Relaxed structures: Pa-3 RuSe2(100) on Pm-3m BaSnO3(100)

1 cell of RuSe2(100) on 2 of BaSnO3(100), with [001] along [011]; the film is strained by −2.1% and −2.1% in the plane and +0.9% along its normal. The learned potential PET-MAD placed the film on the substrate, for up to three pairs of terminations. DFT then relaxed up to 6 Å on each side of the interface, with the rest of the substrate held and the rest of the film rigid, and the same atoms of each slab alone.

The interface (10 Ba, 30 O, 16 Ru, 32 Se and 10 Sn atoms), relaxed in r2SCAN+rVV10:
98
Lattice="4.1233 4.1233 0 -4.1233 4.1233 0 0 0 57.6" pbc="T T F"
O 2.059 2.06 7.033
O 2.059 6.183 7.033
Ba -4.122 4.122 7.157
Ba 0.001 4.122 7.157
O 0 2.06 9.093
O -2.061 4.122 9.094
O 2.062 4.122 9.094
Sn -2.063 6.183 9.072
O 0 6.183 9.093
Sn 2.061 6.183 9.072
O -2.063 2.062 11.143
O 2.061 2.062 11.143
Ba -0.003 4.12 11.172
Ba 4.121 4.12 11.172
Sn -2.062 2.062 13.206
O 0 2.062 13.206
Sn 2.062 2.062 13.206
O -2.062 4.123 13.206
O 2.062 4.123 13.206
O 0 6.185 13.206
Ba 0 0 15.268
O -2.062 2.062 15.268
O 2.062 2.062 15.268
Ba 0 4.123 15.268
Sn -2.062 2.062 17.329
O 0 2.062 17.329
Sn 2.062 2.062 17.329
O -2.062 4.123 17.329
O 2.062 4.123 17.329
O 0 6.185 17.329
Ba 0 0 19.391
O -2.062 2.062 19.391
O 2.062 2.062 19.391
Ba 0 4.123 19.391
Sn -2.064 2.071 21.443
O -2.06 4.127 21.417
Sn -2.052 6.182 21.443
O 0.004 6.186 21.417
O 0.004 2.066 21.492
O 2.066 4.127 21.492
Ba -0.003 0.011 23.546
O -2.124 2.147 23.502
Ba 0.011 4.12 23.546
O -1.977 6.122 23.502
Sn -2.073 2.075 25.521
O 0.015 2.05 25.452
O 2.05 4.138 25.452
Sn -2.048 6.173 25.521
O -2.034 4.131 25.721
O 0.008 6.213 25.72
Se -1.208 1.927 28.104
Se 1.928 2.915 28.104
Ru -0.157 3.948 28.859
Ru 3.949 3.966 28.86
Se -2.215 5.052 29.505
Se 0.928 6.03 29.504
Se -0.111 3.028 31.033
Se 3.028 4.012 31.033
Ru -2.164 6.079 31.776
Ru 1.956 6.082 31.774
Se -3.243 4.021 32.514
Se -0.102 5.003 32.513
Se -1.179 1.966 34.038
Se 1.967 2.946 34.043
Ru -0.098 4.022 34.774
Ru 4.026 4.026 34.776
Se -2.159 5.104 35.51
Se 0.983 6.081 35.509
Se -0.099 3.04 37.047
Se 3.048 4.021 37.048
Ru -2.157 6.088 37.781
Ru 1.965 6.085 37.779
Se -3.236 4.029 38.515
Se -0.096 5.007 38.514
Se -1.179 1.966 40.051
Se 1.967 2.946 40.055
Ru -0.098 4.022 40.787
Ru 4.026 4.026 40.788
Se -2.159 5.104 41.523
Se 0.983 6.081 41.521
Se -0.099 3.04 43.059
Se 3.048 4.021 43.061
Ru -2.157 6.088 43.793
Ru 1.965 6.085 43.791
Se -3.236 4.029 44.528
Se -0.096 5.007 44.527
Se -1.164 1.967 46.066
Se 1.969 2.96 46.068
Ru -0.094 4.028 46.809
Ru -0.09 8.149 46.808
Se -2.164 5.09 47.527
Se 0.969 6.08 47.527
Se -0.134 3.002 49.129
Se 3.005 3.986 49.127
Ru -2.179 5.977 49.673
Ru 1.859 6.065 49.672
Se -3.275 4.01 50.552
Se -0.113 4.971 50.553

The strained slab of Pa-3 RuSe2(100) alone (16 Ru and 32 Se atoms), relaxed in r2SCAN+rVV10:
48
Lattice="4.1233 4.1233 0 -4.1233 4.1233 0 0 0 35.84" pbc="T T F"
Se -1.175 1.982 6.679
Se 1.979 2.952 6.678
Ru -0.111 3.967 7.52
Ru 3.964 4.016 7.521
Se -2.179 5.093 8.122
Se 0.966 6.071 8.121
Se -0.084 3.054 9.674
Se 3.05 4.043 9.674
Ru 1.987 1.987 10.404
Ru 1.983 6.113 10.402
Se -3.217 4.05 11.15
Se -0.077 5.033 11.149
Se -1.156 1.992 12.674
Se 1.99 2.973 12.679
Ru -0.075 4.049 13.41
Ru 4.049 4.052 13.412
Se -2.136 5.13 14.146
Se 1.006 6.107 14.145
Se -0.076 3.066 15.683
Se 3.071 4.047 15.684
Ru 1.99 1.991 16.416
Ru 1.988 6.111 16.415
Se -3.213 4.055 17.151
Se -0.073 5.033 17.151
Se -1.156 1.992 18.687
Se 1.99 2.973 18.691
Ru -0.075 4.049 19.422
Ru 4.049 4.052 19.424
Se -2.136 5.13 20.158
Se 1.006 6.107 20.157
Se -0.076 3.066 21.695
Se 3.071 4.047 21.697
Ru 1.99 1.991 22.429
Ru 1.988 6.111 22.427
Se -3.213 4.055 23.164
Se -0.073 5.033 23.163
Se -1.141 1.993 24.702
Se 1.992 2.986 24.704
Ru -0.071 4.054 25.445
Ru -0.067 8.175 25.444
Se -2.141 5.116 26.163
Se 0.993 6.106 26.163
Se -0.111 3.028 27.764
Se 3.028 4.012 27.763
Ru -2.156 6.003 28.309
Ru 1.881 6.091 28.307
Se -3.252 4.036 29.188
Se -0.09 4.998 29.189

The interface (10 Ba, 30 O, 16 Ru, 32 Se and 10 Sn atoms), relaxed in r2SCAN+rVV10:
98
Lattice="4.1233 4.1233 0 -4.1233 4.1233 0 0 0 57.6" pbc="T T F"
O -0.001 2.059 6.731
Sn 2.06 2.06 6.749
O -2.059 4.122 6.731
O 2.064 4.122 6.731
O -0.001 6.182 6.731
Sn 2.06 6.184 6.749
Ba -0.002 4.12 8.722
Ba -0.002 8.243 8.722
O -2.062 6.184 8.775
O 2.062 6.184 8.775
O 0.001 2.061 10.831
O -2.059 4.122 10.832
O 2.064 4.122 10.832
Sn -2.061 6.183 10.837
O 0.001 6.184 10.831
Sn 2.062 6.183 10.837
Ba 0 0 12.892
O -2.062 2.062 12.892
O 2.062 2.062 12.892
Ba 0 4.123 12.892
Sn -2.062 2.062 14.953
O 0 2.062 14.953
Sn 2.062 2.062 14.953
O -2.062 4.123 14.953
O 2.062 4.123 14.953
O 0 6.185 14.953
Ba 0 0 17.015
O -2.062 2.062 17.015
O 2.062 2.062 17.015
Ba 0 4.123 17.015
Sn -2.062 2.062 19.077
O 0 2.062 19.077
Sn 2.062 2.062 19.077
O -2.062 4.123 19.077
O 2.062 4.123 19.077
O 0 6.185 19.077
Ba 0 0.002 21.118
O -2.054 2.06 21.139
O 2.059 2.07 21.139
Ba 0.001 4.125 21.117
Sn -2.061 2.065 23.216
O 0.002 2.068 23.194
Sn 2.063 2.065 23.217
O -2.078 4.128 23.172
O 2.068 4.128 23.195
O 0.002 6.171 23.172
Ba -0.019 4.123 25.116
Ba -0.002 8.231 25.122
O -2.061 2.097 25.263
O -2.029 6.187 25.264
Se 0.218 1.294 28.271
Se 1.202 4.436 28.274
Ru -1.867 2.309 29.08
Ru 2.216 2.349 29.079
Se -0.789 4.406 29.7
Se 0.19 7.551 29.701
Se 1.306 2.385 31.248
Se 2.291 5.523 31.249
Ru 0.238 0.327 31.982
Ru 0.233 4.455 31.981
Se -1.825 3.375 32.726
Se -0.842 6.516 32.726
Se 1.22 4.459 34.249
Se 0.243 1.316 34.254
Ru -1.822 2.393 34.986
Ru 2.302 2.396 34.987
Se -0.741 4.451 35.72
Se 0.24 7.597 35.721
Se 1.324 2.391 37.259
Se 2.301 5.533 37.258
Ru 0.243 0.335 37.992
Ru 0.241 4.455 37.99
Se -1.82 3.377 38.726
Se -0.836 6.522 38.727
Se 0.243 1.316 40.266
Se 1.22 4.459 40.262
Ru -1.822 2.393 40.998
Ru 2.302 2.396 40.999
Se -0.741 4.451 41.733
Se 0.24 7.597 41.734
Se 1.324 2.391 43.272
Se 2.301 5.533 43.271
Ru 0.243 0.335 44.004
Ru 0.241 4.455 44.002
Se -1.82 3.377 44.738
Se -0.836 6.522 44.739
Se 0.246 1.33 46.279
Se 1.235 4.46 46.278
Ru -1.818 2.398 47.02
Ru 2.309 2.396 47.019
Se -0.754 4.45 47.738
Se 0.235 7.583 47.738
Se 1.281 2.356 49.338
Se 2.265 5.495 49.34
Ru 0.22 0.224 49.884
Ru 0.135 4.435 49.883
Se -1.837 3.341 50.765
Se -0.875 6.503 50.764
